Relaxed structures from a DFT study of Cd on Ga's site at the antiphase boundary on (110) in GaP (F-43m); after sliding sideways from the ideal structure

They can include metastable forms, forms that only their symmetry keeps from distorting, and reference structures, such as a clean host or a free molecule. Many lattices were held, and may come from another functional. Learned potentials proposed many of the starting structures, and made any amorphous part.

A periodic cell with the fault and a point defect at one site (1 Cd, 107 Ga and 108 P atoms, charge -1), relaxed in r2SCAN:
216
Lattice="0 10.9329 0 -11.5961 0 0 0 0 34.8195" pbc="T T T"
P -7.724 4.295 0.931
P -3.872 4.295 0.93
P 0 4.301 0.94
P -7.736 9.78 0.941
P -3.86 9.779 0.941
P 0 9.775 0.899
Ga -9.663 2.934 0.971
Ga -5.798 2.926 0.958
Ga -1.933 2.934 0.971
Ga -9.666 8.407 0.96
Ga -5.798 8.424 0.957
Ga -1.93 8.406 0.961
Ga 0 0.191 2.839
Ga -7.712 5.679 2.845
Ga -3.885 5.679 2.845
Ga -7.738 0.211 2.877
Ga -3.859 0.211 2.877
P -9.668 1.579 2.915
P -5.798 1.572 2.906
P -1.929 1.579 2.915
Ga 0 5.672 2.869
P -9.648 7.019 2.883
P -1.949 7.019 2.883
P -5.798 7.065 2.892
P 0 9.699 4.663
Ga -5.799 2.962 4.848
P -7.711 4.345 4.77
P -3.886 4.345 4.77
P -0.001 4.32 4.788
Ga -9.669 8.408 4.82
Ga -5.798 8.443 4.847
Ga -1.928 8.408 4.82
P -7.741 9.787 4.795
P -3.856 9.787 4.796
Ga -9.638 2.987 4.856
Ga -1.959 2.988 4.856
Ga -7.737 0.116 6.806
Ga -3.861 0.116 6.806
Cd -0.002 0.096 6.766
P -5.799 1.5 6.76
P -9.58 1.586 6.764
P -2.018 1.587 6.765
Ga -7.729 5.561 6.801
Ga -3.868 5.561 6.801
Ga -0.001 5.557 6.804
P -9.663 6.971 6.766
P -5.798 6.983 6.764
P -1.935 6.971 6.766
Ga 0 4.005 8.648
Ga -7.748 9.475 8.637
Ga -3.849 9.475 8.637
P -9.637 2.627 8.697
P -5.799 2.594 8.682
P -1.959 2.627 8.697
Ga -7.72 4.029 8.664
Ga -3.877 4.029 8.664
P -9.654 8.026 8.711
P -1.944 8.026 8.712
P -5.799 8.072 8.688
Ga -0.001 9.434 8.655
Ga -9.675 1.137 10.586
Ga -5.799 1.135 10.593
Ga -1.922 1.137 10.586
Ga -9.649 6.584 10.608
Ga -5.798 6.626 10.613
Ga -1.949 6.584 10.608
P -7.708 5.247 10.685
P -3.889 5.247 10.685
P 0 5.244 10.665
P -7.736 10.715 10.655
P -3.861 10.715 10.655
P 0 10.696 10.672
P -9.664 2.518 12.54
P -5.799 2.506 12.549
P -1.933 2.517 12.541
P -9.666 7.989 12.542
P -1.931 7.989 12.542
Ga -7.725 3.876 12.585
Ga -3.872 3.876 12.585
Ga -0.001 3.884 12.576
P -5.799 8.005 12.552
Ga -7.738 9.361 12.576
Ga -3.86 9.361 12.575
Ga -0.001 9.366 12.592
Ga -5.799 1.148 14.487
Ga -9.666 1.159 14.483
Ga -1.931 1.159 14.484
P -7.73 5.257 14.507
P -3.867 5.257 14.507
P -0.001 5.258 14.503
Ga -9.663 6.625 14.479
Ga -5.799 6.625 14.481
Ga -1.934 6.625 14.479
P -7.736 10.724 14.509
P -3.862 10.724 14.508
P -0.001 10.725 14.525
P -9.664 2.526 16.431
P -5.799 2.522 16.43
P -1.933 2.526 16.431
Ga -7.73 3.893 16.426
Ga -3.867 3.892 16.426
Ga -0.001 3.894 16.424
P -9.665 7.987 16.431
P -5.799 7.99 16.43
P -1.933 7.987 16.431
Ga -7.734 9.356 16.425
Ga -3.864 9.356 16.425
Ga -0.001 9.358 16.436
Ga -9.664 1.159 18.367
Ga -5.798 1.158 18.366
Ga -1.933 1.159 18.367
P -7.73 5.259 18.356
P -3.867 5.259 18.355
P -0.001 5.259 18.355
Ga -9.664 6.624 18.368
Ga -5.799 6.626 18.367
Ga -1.934 6.624 18.367
P -7.732 10.725 18.353
P -3.865 10.725 18.353
P 0 10.726 18.362
P -9.663 2.524 20.316
P -5.798 2.523 20.316
P -1.933 2.524 20.316
Ga -7.73 3.891 20.273
Ga -3.866 3.891 20.273
Ga 0 3.891 20.273
P -9.664 7.991 20.316
P -5.798 7.992 20.316
P -1.933 7.991 20.316
Ga -7.731 9.358 20.272
Ga -3.865 9.358 20.272
Ga 0 9.358 20.277
Ga -9.663 1.141 22.249
Ga -5.798 1.14 22.249
Ga -1.933 1.141 22.249
P -7.73 5.247 22.197
P -3.866 5.247 22.197
P 0 5.247 22.197
Ga -9.663 6.607 22.249
Ga -5.798 6.608 22.249
Ga -1.933 6.607 22.249
P -7.731 10.714 22.197
P -3.865 10.714 22.197
P 0 10.714 22.199
P -9.663 2.592 24.168
P -5.798 2.591 24.168
P -1.933 2.592 24.168
Ga -7.73 4.011 24.208
Ga -3.866 4.011 24.208
Ga 0 4.011 24.208
P -9.664 8.058 24.168
P -5.798 8.058 24.168
P -1.933 8.058 24.168
Ga -7.731 9.477 24.208
Ga -3.865 9.477 24.208
Ga 0 9.477 24.207
Ga -7.731 0.087 26.054
Ga -3.865 0.087 26.054
Ga 0 0.088 26.051
P -9.663 1.506 26.092
P -5.798 1.505 26.093
P -1.932 1.506 26.092
Ga -7.73 5.553 26.054
Ga -3.866 5.553 26.054
Ga 0 5.553 26.055
P -9.663 6.972 26.092
P -5.798 6.973 26.093
P -1.933 6.972 26.092
Ga -9.662 2.956 28.014
Ga -5.798 2.955 28.014
Ga -1.933 2.956 28.014
Ga -9.663 8.422 28.013
Ga -5.797 8.423 28.014
Ga -1.932 8.422 28.013
P -7.729 4.316 28.064
P -3.866 4.316 28.064
P 0.001 4.316 28.065
P -7.731 9.783 28.065
P -3.865 9.783 28.065
P 0.001 9.782 28.058
P -9.663 1.574 29.947
P -5.798 1.572 29.946
P -1.932 1.574 29.947
P -9.662 7.038 29.944
P -5.798 7.04 29.946
P -1.933 7.038 29.944
Ga -7.731 0.206 29.991
Ga -3.864 0.206 29.991
Ga 0 0.207 29.98
Ga -7.729 5.672 29.988
Ga -3.866 5.672 29.989
Ga 0 5.672 29.99
Ga -9.663 2.941 31.897
Ga -5.798 2.937 31.897
Ga -1.933 2.941 31.897
P -7.729 4.306 31.906
P -3.867 4.306 31.906
P 0 4.306 31.909
Ga -9.663 8.402 31.894
Ga -5.798 8.405 31.897
Ga -1.932 8.402 31.894
P -7.732 9.77 31.908
P -3.864 9.77 31.909
P 0 9.768 31.89
Ga -7.736 0.206 33.838
Ga -3.86 0.206 33.838
Ga 0 0.204 33.812
P -9.665 1.576 33.832
P -5.798 1.566 33.828
P -1.931 1.576 33.832
Ga -7.729 5.671 33.838
Ga -3.867 5.671 33.838
Ga 0 5.67 33.842
P -9.662 7.038 33.831
P -5.798 7.043 33.835
P -1.934 7.038 33.831

A periodic cell with the fault and a point defect at one site (1 Cd, 107 Ga and 108 P atoms, charge -1), relaxed in r2SCAN:
216
Lattice="0 10.9329 0 -11.5961 0 0 0 0 34.8195" pbc="T T T"
Ga -9.663 2.925 0.935
P -11.591 4.313 0.945
P -7.735 4.313 0.945
P -3.865 4.31 0.945
Ga -5.778 8.416 0.937
Ga -1.952 8.416 0.937
P -7.716 9.753 0.914
P -3.865 9.8 0.926
P -0.014 9.753 0.914
Ga -5.803 2.949 0.97
Ga -1.926 2.949 0.97
Ga -9.663 8.406 0.96
Ga -11.589 0.194 2.832
Ga -7.739 0.194 2.832
P -9.664 1.506 2.786
Ga -3.866 0.228 2.866
P -5.808 1.578 2.906
P -1.924 1.578 2.907
Ga -7.704 5.705 2.868
Ga -3.866 5.69 2.871
Ga -0.028 5.705 2.869
P -9.664 7.045 2.901
P -5.782 7.078 2.884
P -1.95 7.078 2.884
Ga -5.802 2.993 4.836
Ga -1.933 2.994 4.836
P -3.868 4.322 4.785
P -7.644 4.401 4.782
P -0.09 4.4 4.782
Ga -9.666 8.429 4.841
Ga -5.804 8.44 4.844
Ga -1.931 8.44 4.844
P -11.594 9.797 4.787
P -7.737 9.796 4.787
P -3.867 9.798 4.789
Cd -9.664 2.936 4.852
Ga -7.729 0.069 6.826
Ga -3.869 0.108 6.798
Ga -0.009 0.069 6.826
P -5.809 1.513 6.755
P -1.929 1.513 6.755
Ga -7.715 5.568 6.791
Ga -3.869 5.564 6.792
Ga -0.023 5.568 6.79
P -9.667 6.97 6.763
P -5.794 6.993 6.783
P -1.944 6.993 6.783
P -9.667 1.434 6.879
Ga -11.586 4.007 8.634
Ga -7.75 4.007 8.634
Ga -3.87 4.008 8.636
P -9.668 2.572 8.747
P -5.807 2.595 8.684
P -1.933 2.595 8.684
P -9.668 8.06 8.687
P -5.777 8.059 8.714
P -1.962 8.059 8.715
Ga -7.712 9.455 8.654
Ga -3.87 9.498 8.654
Ga -0.028 9.455 8.654
Ga -9.669 1.146 10.642
Ga -5.809 1.144 10.599
Ga -1.932 1.144 10.6
Ga -9.668 6.605 10.596
Ga -5.795 6.595 10.609
Ga -1.945 6.594 10.609
P -7.735 5.245 10.659
P -3.87 5.23 10.666
P -0.005 5.244 10.658
P -7.737 10.712 10.666
P -3.87 10.728 10.671
P -0.004 10.712 10.666
P -5.807 2.522 12.547
P -1.933 2.522 12.547
P -9.668 7.989 12.541
P -5.8 7.988 12.547
P -1.94 7.987 12.547
P -9.668 2.526 12.577
Ga -7.736 3.894 12.581
Ga -3.87 3.881 12.583
Ga -0.004 3.894 12.581
Ga -7.733 9.355 12.579
Ga -3.87 9.358 12.579
Ga -0.006 9.355 12.579
Ga -9.668 1.156 14.502
Ga -5.805 1.156 14.484
Ga -1.935 1.156 14.484
P -7.734 5.261 14.509
P -3.87 5.256 14.507
P -0.005 5.261 14.509
Ga -9.668 6.626 14.482
Ga -5.801 6.625 14.486
Ga -1.939 6.624 14.486
P -7.735 10.721 14.51
P -3.87 10.725 14.507
P -0.004 10.721 14.51
P -9.666 2.524 16.442
P -5.802 2.522 16.43
P -1.935 2.522 16.43
Ga -7.733 3.892 16.427
Ga -3.868 3.889 16.426
Ga -0.003 3.892 16.427
P -9.666 7.989 16.431
P -5.8 7.989 16.433
P -1.937 7.989 16.433
Ga -7.733 9.356 16.428
Ga -3.868 9.359 16.427
Ga -0.004 9.356 16.428
Ga -9.665 1.157 18.374
Ga -5.8 1.157 18.368
Ga -1.933 1.157 18.368
P -7.732 5.257 18.355
P -3.867 5.255 18.354
P -0.002 5.257 18.355
Ga -9.665 6.622 18.367
Ga -5.798 6.623 18.369
Ga -1.935 6.623 18.369
P -7.732 10.723 18.355
P -3.867 10.724 18.355
P -0.001 10.723 18.355
P -9.663 2.522 20.319
P -5.798 2.521 20.315
P -1.932 2.521 20.315
Ga -7.731 3.889 20.274
Ga -3.865 3.888 20.273
Ga 0 3.889 20.274
P -9.663 7.987 20.315
P -5.797 7.987 20.316
P -1.933 7.987 20.316
Ga -7.73 9.354 20.273
Ga -3.865 9.355 20.273
Ga 0 9.354 20.273
Ga -9.662 1.137 22.25
Ga -5.797 1.137 22.249
Ga -1.931 1.137 22.249
P -7.729 5.244 22.196
P -3.864 5.243 22.196
P 0.001 5.244 22.196
Ga -9.662 6.604 22.249
Ga -5.797 6.604 22.249
Ga -1.932 6.604 22.249
P -7.73 10.71 22.196
P -3.864 10.71 22.196
P 0.001 10.71 22.196
P -9.661 2.588 24.164
P -5.796 2.588 24.166
P -1.93 2.588 24.167
Ga -11.594 4.007 24.208
Ga -7.728 4.007 24.207
Ga -3.863 4.007 24.208
P -9.661 8.054 24.167
P -5.795 8.055 24.166
P -1.931 8.055 24.166
Ga -11.594 9.473 24.208
Ga -7.728 9.473 24.207
Ga -3.863 9.474 24.208
Ga -11.594 0.084 26.053
Ga -7.728 0.084 26.053
Ga -3.863 0.085 26.054
P -9.661 1.503 26.087
P -5.796 1.503 26.091
P -1.93 1.503 26.091
Ga -3.863 5.549 26.054
Ga -11.594 5.55 26.054
Ga -7.728 5.55 26.054
P -9.661 6.969 26.091
P -5.795 6.969 26.09
P -1.931 6.969 26.09
Ga -9.661 2.955 28.005
Ga -5.796 2.954 28.014
Ga -1.929 2.954 28.014
Ga -9.661 8.42 28.013
Ga -5.794 8.42 28.011
Ga -1.931 8.42 28.012
P -11.593 4.316 28.063
P -7.728 4.316 28.063
P -3.863 4.314 28.063
P -11.594 9.779 28.06
P -7.727 9.779 28.06
P -3.862 9.782 28.063
P -9.661 1.569 29.928
P -5.796 1.571 29.944
P -1.929 1.571 29.944
P -9.661 7.04 29.945
P -5.794 7.04 29.943
P -1.932 7.04 29.943
Ga -11.594 0.203 29.986
Ga -7.728 0.203 29.986
Ga -3.863 0.206 29.989
Ga -11.594 5.675 29.989
Ga -7.727 5.675 29.989
Ga -3.863 5.671 29.989
Ga -9.661 2.939 31.871
Ga -5.8 2.94 31.894
Ga -1.926 2.94 31.894
P -11.593 4.308 31.904
P -7.73 4.308 31.903
P -3.863 4.299 31.903
Ga -9.661 8.406 31.898
Ga -5.794 8.406 31.894
Ga -1.932 8.406 31.894
P -7.727 9.771 31.904
P -3.863 9.776 31.908
P 0.001 9.771 31.904
Ga -11.592 0.21 33.833
Ga -7.731 0.21 33.833
Ga -3.864 0.227 33.831
P -9.662 1.579 33.795
P -5.801 1.585 33.833
P -1.926 1.585 33.833
Ga -7.728 5.67 33.842
Ga -3.864 5.663 33.835
Ga 0.001 5.67 33.843
P -9.662 7.037 33.831
P -5.79 7.033 33.822
P -1.938 7.033 33.822

A periodic cell with the fault and a point defect at one site (1 Cd, 107 Ga and 108 P atoms, charge -1), relaxed in r2SCAN:
216
Lattice="0 10.9329 0 -11.5961 0 0 0 0 34.8195" pbc="T T T"
P -0.005 9.688 0.827
P -7.72 4.335 0.924
P -3.888 4.335 0.924
P -0.005 4.307 0.941
Ga -9.673 8.389 0.928
Ga -1.934 8.389 0.929
P -7.746 9.777 0.946
P -3.861 9.777 0.947
Ga -5.804 2.95 0.966
Ga -9.644 2.964 0.97
Ga -1.963 2.964 0.97
Ga -5.804 8.429 0.959
Ga -7.737 0.24 2.866
Ga -3.87 0.24 2.866
Cd -0.004 0.202 2.852
P -5.804 1.577 2.905
P -9.579 1.657 2.907
P -2.027 1.657 2.907
Ga -7.736 5.691 2.862
Ga -3.872 5.691 2.862
Ga -0.006 5.681 2.864
P -9.67 7.048 2.901
P -1.938 7.048 2.901
P -5.804 7.059 2.902
Ga -9.64 2.986 4.831
Ga -5.804 2.969 4.834
Ga -1.967 2.987 4.831
P -0.005 4.319 4.787
P -7.718 4.353 4.804
P -3.89 4.353 4.804
Ga -5.803 8.447 4.837
P -7.748 9.785 4.781
P -3.859 9.785 4.781
Ga -9.676 8.404 4.869
Ga -1.931 8.404 4.869
P -0.005 9.705 4.893
Ga -7.742 0.092 6.787
Ga -3.863 0.092 6.787
Ga -0.005 0.082 6.825
P -9.67 1.513 6.755
P -5.803 1.504 6.758
P -1.935 1.513 6.755
Ga -7.711 5.559 6.819
Ga -3.895 5.56 6.819
Ga -0.005 5.55 6.795
P -9.651 6.948 6.786
P -1.954 6.948 6.787
P -5.803 6.997 6.776
Ga -7.724 4 8.647
Ga -3.878 4 8.647
Ga -0.003 4.005 8.639
Ga -7.739 9.486 8.642
Ga -3.863 9.486 8.642
P -9.664 2.59 8.686
P -5.801 2.575 8.692
P -1.939 2.59 8.686
P -9.667 8.061 8.695
P -5.801 8.077 8.699
P -1.936 8.061 8.695
Ga -0.003 9.491 8.671
Ga -9.666 1.143 10.603
Ga -5.799 1.132 10.605
Ga -1.932 1.143 10.602
Ga -9.664 6.609 10.602
Ga -5.799 6.61 10.6
Ga -1.934 6.609 10.602
P -7.73 5.248 10.66
P -3.868 5.248 10.66
P -0.001 5.248 10.657
P -7.736 10.714 10.664
P -3.862 10.714 10.664
P -0.001 10.716 10.688
P -9.662 2.528 12.544
P -5.797 2.525 12.542
P -1.932 2.528 12.544
P -9.663 7.989 12.547
P -5.797 7.992 12.544
P -1.931 7.989 12.547
Ga -11.595 3.895 12.576
Ga -7.729 3.894 12.578
Ga -3.865 3.894 12.578
Ga -11.595 9.357 12.596
Ga -7.732 9.357 12.579
Ga -3.862 9.357 12.58
Ga -9.66 1.161 14.484
Ga -5.794 1.16 14.482
Ga -1.929 1.161 14.484
P -11.592 5.26 14.505
P -7.726 5.26 14.506
P -3.863 5.26 14.506
Ga -9.659 6.625 14.486
Ga -5.794 6.627 14.484
Ga -1.929 6.625 14.486
P -11.592 10.729 14.516
P -7.727 10.727 14.504
P -3.861 10.727 14.505
P -9.657 2.525 16.429
P -5.792 2.524 16.428
P -1.928 2.525 16.429
Ga -11.591 3.893 16.425
Ga -7.724 3.893 16.426
Ga -3.861 3.893 16.426
P -9.658 7.991 16.43
P -5.792 7.992 16.429
P -1.927 7.991 16.43
Ga -11.59 9.36 16.432
Ga -7.725 9.36 16.425
Ga -3.859 9.36 16.426
Ga -9.656 1.159 18.368
Ga -5.791 1.158 18.367
Ga -1.926 1.159 18.368
P -11.589 5.258 18.352
P -7.724 5.259 18.352
P -3.859 5.259 18.352
Ga -9.656 6.624 18.368
Ga -5.791 6.625 18.367
Ga -1.926 6.624 18.368
P -11.589 10.726 18.355
P -7.724 10.725 18.352
P -3.859 10.725 18.352
P -9.657 2.523 20.314
P -5.791 2.522 20.313
P -1.926 2.523 20.314
Ga -11.59 3.89 20.273
Ga -7.724 3.89 20.273
Ga -3.859 3.89 20.273
P -9.657 7.988 20.314
P -5.791 7.989 20.313
P -1.926 7.988 20.314
Ga -11.59 9.356 20.273
Ga -7.724 9.356 20.273
Ga -3.859 9.356 20.273
Ga -9.658 1.138 22.249
Ga -5.792 1.137 22.249
Ga -1.927 1.138 22.249
P -11.59 5.244 22.195
P -7.725 5.244 22.194
P -3.86 5.244 22.194
Ga -9.658 6.604 22.249
Ga -5.792 6.605 22.249
Ga -1.927 6.604 22.249
P -11.59 10.711 22.192
P -7.725 10.711 22.194
P -3.859 10.711 22.194
P -9.659 2.588 24.165
P -5.794 2.586 24.165
P -1.929 2.588 24.166
Ga -11.592 4.006 24.208
Ga -7.725 4.006 24.207
Ga -3.862 4.006 24.207
P -9.659 8.054 24.164
P -5.794 8.055 24.165
P -1.928 8.054 24.165
Ga -11.592 9.473 24.203
Ga -7.727 9.474 24.208
Ga -3.861 9.474 24.208
Ga -11.594 0.084 26.045
Ga -7.729 0.082 26.055
Ga -3.862 0.082 26.055
P -9.661 1.502 26.09
P -5.796 1.5 26.09
P -1.93 1.502 26.09
Ga -11.594 5.548 26.055
Ga -7.727 5.549 26.053
Ga -3.864 5.549 26.053
P -9.661 6.966 26.088
P -5.796 6.968 26.089
P -1.931 6.966 26.088
Ga -5.798 2.95 28.014
Ga -9.663 2.954 28.015
Ga -1.933 2.954 28.015
Ga -9.664 8.415 28.011
Ga -5.798 8.418 28.015
Ga -1.932 8.415 28.012
P 0 9.776 28.047
P -7.729 4.312 28.06
P -3.867 4.312 28.06
P 0 4.313 28.063
P -7.732 9.777 28.062
P -3.864 9.776 28.063
P -9.666 1.572 29.943
P -5.8 1.562 29.94
P -1.934 1.571 29.943
P -9.664 7.033 29.941
P -5.8 7.038 29.946
P -1.936 7.033 29.941
Ga -7.737 0.202 29.989
Ga -3.863 0.202 29.989
Ga -0.002 0.202 29.967
Ga -7.731 5.667 29.989
Ga -3.869 5.667 29.989
Ga -0.002 5.667 29.994
Ga -9.667 2.931 31.904
Ga -5.802 2.924 31.892
Ga -1.936 2.931 31.905
P -7.728 4.292 31.899
P -3.875 4.292 31.899
P -0.004 4.297 31.908
Ga -9.669 8.404 31.892
Ga -5.802 8.42 31.889
Ga -1.935 8.404 31.892
P -7.739 9.777 31.909
P -3.865 9.777 31.909
P -0.004 9.771 31.871
Ga -7.742 0.211 33.846
Ga -3.864 0.211 33.847
Ga -0.005 0.183 33.816
P -9.674 1.575 33.843
P -5.803 1.573 33.838
P -1.932 1.575 33.843
Ga -7.715 5.676 33.816
Ga -3.89 5.676 33.816
Ga -0.005 5.668 33.839
P -9.653 7.016 33.809
P -1.953 7.016 33.809
P -5.803 7.063 33.822

A periodic cell with the fault and a point defect at one site (1 Cd, 107 Ga and 108 P atoms, charge -1), relaxed in r2SCAN:
216
Lattice="0 10.9329 0 -11.5961 0 0 0 0 34.8195" pbc="T T T"
P -3.866 4.308 0.941
P -7.645 4.388 0.942
P -0.087 4.387 0.942
P -11.594 9.784 0.942
P -7.735 9.785 0.942
P -3.866 9.791 0.942
Cd -9.664 2.92 0.973
Ga -5.802 2.975 0.959
Ga -1.931 2.975 0.959
Ga -9.665 8.414 0.959
Ga -5.8 8.425 0.958
Ga -1.933 8.425 0.958
Ga -11.594 0.19 2.897
Ga -7.735 0.19 2.897
Ga -3.867 0.229 2.865
P -5.809 1.578 2.901
P -1.925 1.579 2.901
Ga -7.706 5.7 2.855
Ga -3.867 5.685 2.856
Ga -0.027 5.7 2.855
P -9.665 7.042 2.904
P -5.782 7.071 2.92
P -1.951 7.071 2.92
P -9.665 1.489 3.035
Ga -5.804 2.963 4.83
Ga -1.929 2.963 4.83
P -11.594 4.322 4.78
P -7.735 4.322 4.78
P -3.866 4.319 4.783
Ga -9.664 8.418 4.837
P -7.714 9.755 4.813
P -3.867 9.804 4.8
P -0.019 9.754 4.812
Ga -9.664 2.945 4.858
Ga -5.778 8.423 4.861
Ga -1.955 8.423 4.861
Ga -11.594 0.091 6.798
Ga -7.735 0.091 6.798
Ga -3.866 0.101 6.803
P -9.664 1.515 6.791
P -5.802 1.511 6.764
P -1.931 1.511 6.764
Ga -7.732 5.546 6.792
Ga -3.866 5.538 6.801
Ga -0.001 5.546 6.792
P -9.664 6.965 6.764
P -5.792 6.959 6.774
P -1.94 6.959 6.773
Ga -11.593 4.009 8.647
Ga -7.735 4.009 8.647
Ga -3.866 3.999 8.646
Ga -7.731 9.477 8.642
Ga -3.866 9.477 8.642
Ga -0.001 9.477 8.642
P -9.664 2.587 8.717
P -5.803 2.589 8.693
P -1.929 2.589 8.693
P -9.664 8.056 8.687
P -5.798 8.056 8.692
P -1.935 8.056 8.691
Ga -9.664 1.136 10.618
Ga -5.801 1.136 10.603
Ga -1.931 1.136 10.603
Ga -9.664 6.608 10.602
Ga -5.798 6.606 10.604
Ga -1.934 6.607 10.604
P -7.731 5.248 10.662
P -3.866 5.245 10.659
P -0.001 5.249 10.662
P -7.732 10.708 10.664
P -3.866 10.711 10.661
P 0 10.708 10.664
P -5.799 2.523 12.542
P -1.933 2.523 12.542
P -9.664 7.989 12.544
P -5.797 7.989 12.545
P -1.934 7.989 12.545
P -9.664 2.524 12.552
Ga -7.731 3.891 12.58
Ga -3.866 3.89 12.578
Ga -0.001 3.891 12.58
Ga -7.731 9.355 12.582
Ga -3.866 9.357 12.58
Ga -0.001 9.355 12.582
Ga -9.663 1.159 14.49
Ga -5.799 1.159 14.484
Ga -1.932 1.159 14.484
P -7.731 5.259 14.505
P -3.866 5.257 14.504
P -0.001 5.259 14.505
Ga -9.664 6.624 14.485
Ga -5.797 6.624 14.486
Ga -1.934 6.624 14.486
P -7.731 10.725 14.505
P -3.866 10.726 14.504
P 0 10.725 14.505
P -9.664 2.525 16.43
P -5.798 2.524 16.428
P -1.933 2.524 16.428
Ga -7.731 3.893 16.427
Ga -3.866 3.892 16.426
Ga 0 3.893 16.427
P -9.663 7.991 16.428
P -5.798 7.991 16.428
P -1.933 7.991 16.428
Ga -7.73 9.359 16.427
Ga -3.865 9.36 16.426
Ga 0 9.359 16.427
Ga -9.663 1.159 18.368
Ga -5.798 1.159 18.368
Ga -1.932 1.159 18.368
P -7.73 5.26 18.351
P -3.865 5.259 18.351
P 0 5.26 18.351
Ga -9.663 6.625 18.368
Ga -5.798 6.625 18.368
Ga -1.933 6.625 18.368
P -7.731 10.725 18.351
P -3.865 10.726 18.351
P 0 10.725 18.351
P -9.663 2.525 20.31
P -5.798 2.524 20.312
P -1.932 2.524 20.312
Ga -7.73 3.891 20.273
Ga -3.865 3.891 20.273
Ga 0 3.891 20.273
P -9.663 7.99 20.312
P -5.797 7.99 20.312
P -1.933 7.99 20.312
Ga -7.73 9.357 20.273
Ga -3.865 9.358 20.273
Ga 0 9.357 20.273
Ga -9.663 1.14 22.244
Ga -5.798 1.141 22.25
Ga -1.932 1.14 22.249
P -7.73 5.247 22.193
P -3.865 5.246 22.193
P 0 5.247 22.193
Ga -9.663 6.606 22.25
Ga -5.797 6.607 22.249
Ga -1.933 6.607 22.249
P -7.731 10.713 22.192
P -3.865 10.714 22.193
P 0 10.713 22.192
P -9.663 2.591 24.155
P -5.799 2.59 24.165
P -1.932 2.59 24.165
Ga -7.731 4.01 24.207
Ga -3.865 4.009 24.208
Ga 0 4.01 24.207
P -9.663 8.057 24.164
P -5.797 8.057 24.163
P -1.934 8.057 24.163
Ga -7.731 9.475 24.206
Ga -3.865 9.477 24.207
Ga 0 9.475 24.206
Ga -7.731 0.084 26.053
Ga -3.865 0.085 26.055
Ga 0.001 0.084 26.053
P -9.663 1.504 26.076
P -5.799 1.502 26.089
P -1.931 1.502 26.089
Ga -7.731 5.553 26.055
Ga -3.865 5.551 26.055
Ga 0 5.553 26.055
P -9.663 6.971 26.089
P -5.797 6.971 26.087
P -1.934 6.971 26.087
Ga -9.663 2.954 27.994
Ga -5.803 2.954 28.014
Ga -1.928 2.954 28.014
Ga -9.663 8.42 28.018
Ga -5.797 8.42 28.014
Ga -1.934 8.42 28.014
P -11.595 4.317 28.061
P -7.732 4.317 28.061
P -3.865 4.306 28.057
P -7.729 9.78 28.06
P -3.865 9.784 28.064
P -0.001 9.78 28.06
P -9.664 1.574 29.91
P -5.803 1.58 29.946
P -1.928 1.579 29.946
P -9.664 7.034 29.945
P -5.792 7.028 29.936
P -1.939 7.028 29.936
Ga -11.594 0.206 29.988
Ga -7.733 0.206 29.987
Ga -3.866 0.223 29.984
Ga -7.731 5.667 29.997
Ga -3.865 5.659 29.986
Ga 0 5.667 29.997
Ga -9.664 2.918 31.876
Ga -5.805 2.945 31.905
Ga -1.927 2.945 31.905
P -11.591 4.308 31.917
P -7.737 4.308 31.917
P -3.866 4.307 31.914
Ga -9.664 8.403 31.897
Ga -5.779 8.412 31.874
Ga -1.953 8.412 31.874
P -7.716 9.749 31.887
P -0.016 9.749 31.887
P -3.866 9.796 31.898
P -9.664 1.5 33.726
Ga -11.59 0.193 33.807
Ga -7.739 0.193 33.806
Ga -3.866 0.23 33.837
P -5.809 1.579 33.84
P -1.923 1.579 33.84
Ga -7.707 5.698 33.845
Ga -3.866 5.685 33.843
Ga -0.026 5.698 33.845
P -9.664 7.043 33.835
P -5.783 7.072 33.818
P -1.949 7.072 33.818
